Relaxed crystal structures

ThCu4Al8 (I4/mmm), relaxed in r2SCAN:
{"group": "I4/mmm", "cell": {"a": 8.859, "c": 5.11}, "sites": [["Th", "2a", 0, 0, 0], ["Cu", "8f", 0.25, 0.25, 0.25], ["Al", "8i", 0.3509, 0, 0], ["Al", "8j", 0.2792, 0.5, 0]]}

ScCu4Al8 (I4/mmm), relaxed in r2SCAN:
{"group": "I4/mmm", "cell": {"a": 8.659, "c": 5.052}, "sites": [["Sc", "2a", 0, 0, 0], ["Cu", "8f", 0.25, 0.25, 0.25], ["Al", "8i", 0.3458, 0, 0], ["Al", "8j", 0.2828, 0.5, 0]]}

Mo2CuAl5 (P-4m2), relaxed in r2SCAN:
{"group": "P-4m2", "cell": {"a": 3.685, "c": 8.482}, "sites": [["Cu", "1a", 0, 0, 0], ["Al", "1b", 0.5, 0.5, 0], ["Al", "1c", 0.5, 0.5, 0.5], ["Al", "1d", 0, 0, 0.5], ["Mo", "2g", 0, 0.5, 0.7405], ["Al", "2g", 0, 0.5, 0.2283]]}

Cu2Al2HTe4 (P1), relaxed in r2SCAN:
{"group": "P1", "cell": {"a": 6.025, "b": 6.09, "c": 8.069, "alpha": 63.75, "beta": 65.26, "gamma": 92.43}, "sites": [["Cu", "1a", 0.066, 0.066, 0.967], ["Cu", "1a", 0.7758, 0.2972, 0.4531], ["Al", "1a", 0.4657, 0.4447, 0.8607], ["Al", "1a", 0.3036, 0.7757, 0.4535], ["Te", "1a", 0.132, 0.1392, 0.2532], ["Te", "1a", 0.6704, 0.6653, 0.2108], ["Te", "1a", 0.3867, 0.8901, 0.7076], ["Te", "1a", 0.9052, 0.3619, 0.7016], ["H", "1a", 0.3236, 0.3094, 0.7767]]}

Mo2CuAl5 (P42/nnm), relaxed in r2SCAN:
{"group": "P4_2/nnm", "origin": 1, "cell": {"a": 5.224, "c": 8.435}, "sites": [["Cu", "2a", 0, 0, 0], ["Al", "2b", 0, 0, 0.5], ["Al", "4c", 0, 0.5, 0], ["Mo", "4e", 0.25, 0.25, 0.25], ["Al", "4f", 0.75, 0.75, 0.75]]}

Mo2CuAl5H (Pmm2), relaxed in r2SCAN:
{"group": "Pmm2", "cell": {"a": 3.758, "b": 3.752, "c": 8.4}, "sites": [["Cu", "1a", 0, 0, 0], ["Al", "1d", 0.5, 0.5, 0.0009], ["Al", "1d", 0.5, 0.5, 0.4935], ["Al", "1a", 0, 0, 0.494], ["Mo", "1b", 0, 0.5, 0.7397], ["Mo", "1c", 0.5, 0, 0.2618], ["Al", "1b", 0, 0.5, 0.222], ["Al", "1c", 0.5, 0, 0.773], ["H", "1b", 0, 0.5, 0.5375]]}

ZrCu4Al8 (I4/mmm), relaxed in r2SCAN:
{"group": "I4/mmm", "cell": {"a": 8.631, "c": 5.047}, "sites": [["Zr", "2a", 0, 0, 0], ["Cu", "8f", 0.25, 0.25, 0.25], ["Al", "8i", 0.3452, 0, 0], ["Al", "8j", 0.2845, 0.5, 0]]}

ZrNi2Cu2Al8 (Fmmm), relaxed in r2SCAN:
{"group": "Fmmm", "cell": {"a": 12.068, "b": 11.995, "c": 5.063}, "sites": [["Zr", "4a", 0, 0, 0], ["Cu", "8c", 0, 0.25, 0.25], ["Ni", "8d", 0.25, 0, 0.25], ["Al", "16o", 0.1747, 0.1672, 0], ["Al", "16o", 0.3895, 0.1074, 0]]}

ScCu4Al6Si2H (Imm2), relaxed in r2SCAN:
{"group": "Imm2", "cell": {"a": 8.669, "b": 8.634, "c": 5.09}, "sites": [["Sc", "2a", 0, 0, 0], ["H", "2a", 0, 0, 0.3924], ["Cu", "8e", 0.2517, 0.2513, 0.2414], ["Si", "4c", 0.3351, 0, -0.0006], ["Al", "4d", 0, 0.3467, -0.0079], ["Al", "4c", 0.2228, 0, 0.4919], ["Al", "4d", 0, 0.2329, 0.4903]]}

ScCu4Al6Si2 (Immm), relaxed in r2SCAN:
{"group": "Immm", "cell": {"a": 8.536, "b": 8.699, "c": 5.048}, "sites": [["Sc", "2a", 0, 0, 0], ["Cu", "8k", 0.25, 0.25, 0.25], ["Si", "4e", 0.3488, 0, 0], ["Al", "4g", 0, 0.3433, 0], ["Al", "4f", 0.2759, 0.5, 0], ["Al", "4h", 0, 0.2106, 0.5]]}

ZrCu4Ga2Al6 (Immm), relaxed in PBE:
{"group": "Immm", "cell": {"a": 8.746, "b": 8.732, "c": 5.089}, "sites": [["Zr", "2a", 0, 0, 0], ["Cu", "8k", 0.25, 0.25, 0.25], ["Al", "4e", 0.3453, 0, 0], ["Al", "4g", 0, 0.345, 0], ["Ga", "4f", 0.2903, 0.5, 0], ["Al", "4h", 0, 0.2181, 0.5]]}

ZrCu5Al7H (Cm), relaxed in r2SCAN:
{"group": "Im", "cell": {"a": 8.509, "b": 8.648, "c": 5.059, "beta": 89.88}, "sites": [["Zr", "2a", 0, 0, 0], ["H", "2a", 0.0125, 0, 0.3877], ["Cu", "4b", 0.2581, 0.2545, 0.2425], ["Cu", "4b", 0.2559, 0.2527, 0.7458], ["Al", "2a", 0.3428, 0, -0.0041], ["Al", "2a", 0.6552, 0, -0.0051], ["Al", "4b", -0.0016, 0.3452, -0.0024], ["Cu", "2a", 0.2363, 0, 0.4968], ["Al", "2a", 0.7779, 0, 0.493], ["Al", "4b", 0.0113, 0.2141, 0.4953]]}

CuAl4Sb3Te2 (C2), relaxed in PBE:
{"group": "I2", "cell": {"a": 9.766, "b": 6.18, "c": 9.747, "beta": 90.07}, "sites": [["Cu", "2a", 0, 0, 0], ["Al", "4c", 0.1983, 0.0046, 0.4069], ["Al", "4c", 0.3912, -0.0067, 0.7989], ["Te", "4c", 0.1002, 0.2469, 0.1954], ["Sb", "4c", 0.1889, 0.7558, 0.9038], ["Sb", "2b", 0.5, 0.2407, 0]]}

NiCuAl2 (Fm-3m), relaxed in PBE:
{"group": "Fm-3m", "cell": {"a": 5.87}, "sites": [["Cu", "4a", 0, 0, 0], ["Ni", "4b", 0.5, 0.5, 0.5], ["Al", "8c", 0.25, 0.25, 0.25]]}

Ni3CuAl4 (Im-3m), relaxed in PBE:
{"group": "Im-3m", "cell": {"a": 5.826}, "sites": [["Cu", "2a", 0, 0, 0], ["Ni", "6b", 0, 0.5, 0.5], ["Al", "8c", 0.25, 0.25, 0.25]]}

Ni3Cu4Al8 (Pm-3m), relaxed in PBE:
{"group": "Pm-3m", "cell": {"a": 5.847}, "sites": [["Cu", "1b", 0.5, 0.5, 0.5], ["Cu", "3d", 0.5, 0, 0], ["Ni", "3c", 0, 0.5, 0.5], ["Al", "8g", 0.247, 0.247, 0.247]]}

NiCuAl2 (P4/mmm), relaxed in r2SCAN:
{"group": "P4/mmm", "cell": {"a": 2.893, "c": 5.867}, "sites": [["Ni", "1a", 0, 0, 0], ["Cu", "1b", 0, 0, 0.5], ["Al", "2h", 0.5, 0.5, 0.2389]]}

NiCuAl2 (P-3m1), relaxed in r2SCAN:
{"group": "P-3m1", "cell": {"a": 4.024, "c": 7.463}, "sites": [["Al", "2d", "1/3", "2/3", 0.0948], ["Ni", "2d", "1/3", "2/3", 0.7713], ["Al", "2c", 0, 0, 0.3093], ["Cu", "2d", "1/3", "2/3", 0.4324]]}
